Relaxed structures: MgTlO6Br

The Mg and Br atoms of MgTlO6Br were arranged in different patterns on the sites that they share. All patterns used one cell of 18 atoms with 4 of these sites, and the atoms and the lattice relaxed.

MgTlO6Br (P312), relaxed in PBEsol (VASP):
{"group": "P312", "cell": {"a": 5.093, "c": 4.653}, "sites": [["Br", "1d", "1/3", "2/3", 0.5], ["Mg", "1b", 0, 0, 0.5], ["O", "6l", 0.0506, 0.3641, 0.7205], ["Tl", "1e", "2/3", "1/3", 0]]}

MgTlO6Br (P312), relaxed in r2SCAN-L (VASP):
{"group": "P312", "cell": {"a": 5.102, "c": 4.698}, "sites": [["Br", "1f", "2/3", "1/3", 0.5], ["Mg", "1b", 0, 0, 0.5], ["O", "6l", 0.3616, 0.05, 0.2798], ["Tl", "1c", "1/3", "2/3", 0]]}

MgTlO6Br (P-31c), relaxed in PBEsol (VASP):
{"group": "P-31c", "cell": {"a": 5.12, "c": 9.158}, "sites": [["Br", "2d", "1/3", "2/3", 0.75], ["Mg", "2c", "1/3", "2/3", 0.25], ["O", "12i", 0.0336, 0.3869, 0.8622], ["Tl", "2b", 0, 0, 0]]}

MgTlO6Br (P-31c), relaxed in r2SCAN-L (VASP):
{"group": "P-31c", "cell": {"a": 5.127, "c": 9.26}, "sites": [["Br", "2d", "1/3", "2/3", 0.75], ["Mg", "2c", "1/3", "2/3", 0.25], ["O", "12i", 0.0309, 0.386, 0.8619], ["Tl", "2b", 0, 0, 0]]}

MgTlO6Br (P-31m), unstable to distortion according to a learned potential, relaxed in PBEsol (VASP):
{"group": "P-31m", "cell": {"a": 5.326, "c": 9.251}, "sites": [["Br", "2d", "1/3", "2/3", 0.5], ["Mg", "2c", "1/3", "2/3", 0], ["O", "6k", 0, 0.3467, 0.1101], ["O", "6k", 0, 0.3657, 0.6194], ["Tl", "2e", 0, 0, 0.2243]]}

MgTlO6Br (P-31m), unstable to distortion according to a learned potential, relaxed in r2SCAN-L (VASP):
{"group": "P-31m", "cell": {"a": 5.372, "c": 9.267}, "sites": [["Br", "2d", "1/3", "2/3", 0.5], ["Mg", "2c", "1/3", "2/3", 0], ["O", "6k", 0, 0.3463, 0.1076], ["O", "6k", 0, 0.3658, 0.6218], ["Tl", "2e", 0, 0, 0.2233]]}
